Relaxed surfaces of PbGeS2 (P21/m)

Miller indices refer to the conventional cell with roughly a = 4.3 Å, b = 3.9 Å, c = 11.2 Å, beta = 90.5°. A slab's termination, or an adsorbate's site, needn't be the most stable one. Unless it was free, the lattice is the bulk crystal's, which may come from another functional.

A (001) slab (2 Ge, 2 Pb and 4 S atoms), relaxed in r2SCAN+rVV10:
8
Lattice="3.8724 0 0 0 4.3892 0 0 0 22.6893" pbc="T T F"
Pb 0.968 0.344 7.22
S 2.904 2.263 7.651
S 0.968 4.258 9.83
Ge 2.904 2.699 10.041
Ge 0.968 1.507 12.648
S 2.904 4.337 12.859
S 0.968 1.943 15.038
Pb 2.904 3.862 15.47

A (001) slab (2 Ge, 2 Pb and 4 S atoms), relaxed in r2SCAN+rVV10:
8
Lattice="3.8724 0 0 0 4.3892 0 0 0 23.0214" pbc="T T F"
Ge 0.968 1.552 7.29
S 2.904 4.367 7.412
S 0.968 1.961 9.668
Pb 2.904 3.874 10.036
Pb 0.968 0.515 12.986
S 2.904 2.428 13.354
S 0.968 0.022 15.61
Ge 2.904 2.837 15.731

A (001) slab (4 Ge, 4 Pb and 8 S atoms), relaxed in r2SCAN+rVV10 with the first 8 atoms held:
16
Lattice="3.8724 0 0 0 4.3892 0 0 0 33.8824" pbc="T T F"
Ge 0.968 1.468 12.641
S 2.904 4.31 12.842
S 0.968 1.905 15.06
Pb 2.904 3.795 15.479
Pb 0.968 0.594 18.403
S 2.904 2.485 18.823
S 0.968 0.079 21.04
Ge 2.904 2.921 21.242
Pb 0.968 0.344 7.22
S 2.904 2.263 7.651
S 0.968 4.258 9.83
Ge 2.904 2.699 10.041
Ge 0.968 1.69 23.841
S 2.904 0.131 24.053
S 0.968 2.127 26.231
Pb 2.904 4.045 26.663
